Relaxed structures: PbSnO3/SrSnO3 on Y0.5Bi0.5ScO3(001)

Each layer is strained to the substrate's lattice, and an alloy is one ordered cell. In a superlattice, the layers' middles were held while the interfaces relaxed.

Bulk SrSnO3, strained in its (001) plane, started from a⁻a⁻c⁺ tilts (SrSnO3), relaxed in r2SCAN:
{"group": "Pnma", "cell": {"a": 5.636, "b": 8.196, "c": 5.636}, "sites": [["O", "4c", 0.0109, 0.25, 0.0601], ["O", "8d", 0.2098, 0.0321, 0.7095], ["Sn", "4a", 0, 0, 0], ["Sr", "4c", 0.0269, 0.75, 0.495]]}

Bulk SrSnO3, strained in its (001) plane, started from a⁻a⁻c⁻ tilts (SrSnO3), relaxed in r2SCAN:
{"group": "C2/c", "cell": {"a": 9.962, "b": 5.636, "c": 5.636, "beta": 124.11}, "sites": [["O", "4e", 0, 0.2782, 0.25], ["O", "8f", 0.2379, 0.052, 0.186], ["Sn", "4d", 0.25, 0.25, 0.5], ["Sr", "4e", 0, 0.2542, 0.75]]}

A superlattice of the two layers (72 O, 11 Pb, 24 Sn and 13 Sr atoms), relaxed in r2SCAN:
120
Lattice="5.636 0 0 0 5.636 0 0 -0.1788 49.61" pbc="T T T"
Sn 5.626 0.01 0.011
Sn 2.829 2.828 0.011
O 3.952 1.137 0.167
O 4.503 3.955 0.172
Pb 2.77 0.006 2.093
Pb 0.048 2.814 2.096
O 2.568 2.772 2.093
O 0.25 5.611 2.093
O 4.501 1.647 4.066
O 3.954 4.464 4.06
Sn 2.813 2.784 4.177
Sn 0.005 5.602 4.177
O 1.695 1.09 4.296
O 1.122 3.907 4.289
O 3.034 2.778 6.265
Pb 5.575 2.77 6.268
Pb 2.88 5.581 6.269
O 5.42 5.579 6.265
O 1.127 1.624 8.256
O 1.691 4.442 8.256
Sn 2.818 2.753 8.354
Sn 0 5.571 8.354
O 3.945 1.064 8.452
O 4.509 3.882 8.452
Pb 0.062 2.737 10.443
O 2.605 2.737 10.443
O 0.213 5.555 10.443
Pb 2.756 5.555 10.443
O 4.509 1.592 12.434
O 3.945 4.41 12.434
Sn 2.818 2.72 12.531
Sn 0 5.538 12.531
O 1.691 1.031 12.629
O 1.127 3.849 12.629
O 3.031 2.704 14.62
Pb 5.574 2.704 14.62
Pb 2.88 5.522 14.62
O 5.423 5.522 14.62
O 1.127 1.565 16.643
O 1.691 4.379 16.574
Sn 2.82 2.69 16.707
Sn 0.004 5.511 16.707
O 3.955 1.008 16.821
O 4.517 3.814 16.789
Pb 0.059 2.725 18.768
O 2.604 2.793 18.792
O 0.21 5.378 18.795
Pb 2.761 5.451 18.823
O 4.497 1.531 20.725
O 3.927 4.367 20.816
Sn 2.818 2.662 20.876
Sn 5.624 5.482 20.879
O 1.685 0.976 20.968
O 1.162 3.829 21.06
O 5.406 -0.067 22.949
Sr 2.819 5.484 22.944
O 3.059 2.576 22.952
Pb 5.571 2.593 22.956
O 1.687 4.32 24.825
O 1.141 1.48 24.869
Sn 2.798 2.625 25.022
Sn 0.003 5.434 25.018
O 3.97 0.968 25.23
O 4.464 3.793 25.217
Sr 5.605 2.487 27.072
O 2.513 2.699 27.075
Sr 2.828 5.314 27.071
O 0.293 5.488 27.074
O 3.988 0.993 28.87
O 4.46 3.807 28.881
Sn 2.817 2.637 29.125
Sn 5.628 5.452 29.124
O 1.172 1.459 29.362
O 1.638 4.277 29.377
Sr 2.79 -0.03 31.17
O 3.149 2.574 31.172
Sr 0.026 2.787 31.168
O 5.301 5.398 31.172
O 1.181 1.457 32.956
O 1.637 4.275 32.956
Sn 2.818 2.639 33.219
Sn 0 5.457 33.219
O 3.999 1.003 33.481
O 4.455 3.821 33.481
O 0.339 -0.118 35.268
Sr 5.608 2.488 35.268
O 2.479 2.7 35.268
Sr 2.846 5.306 35.268
O 3.999 1.003 37.054
O 4.455 3.821 37.054
Sn 2.818 2.639 37.316
Sn 0 5.457 37.316
O 1.181 1.457 37.579
O 1.637 4.275 37.579
Sr 2.79 -0.027 39.365
O 3.157 2.578 39.365
Sr 0.028 2.791 39.365
O 5.297 5.396 39.365
O 1.18 1.458 41.153
O 1.638 4.276 41.154
Sn 2.819 2.64 41.413
Sn 5.635 5.458 41.413
O 3.997 1.002 41.674
O 4.458 3.82 41.674
O 0.33 -0.119 43.461
Sr 5.611 2.49 43.465
O 2.489 2.699 43.461
Sr 2.844 5.308 43.465
O 3.993 0.996 45.269
O 4.461 3.815 45.267
Sn 2.815 2.639 45.511
Sn 0.004 5.457 45.511
O 1.173 1.465 45.757
O 1.646 4.283 45.755
Sr 2.797 -0.037 47.563
O 3.115 2.59 47.563
Sr 0.02 2.78 47.563
O 5.34 5.404 47.563
O 1.169 1.472 49.401
O 1.651 4.291 49.407
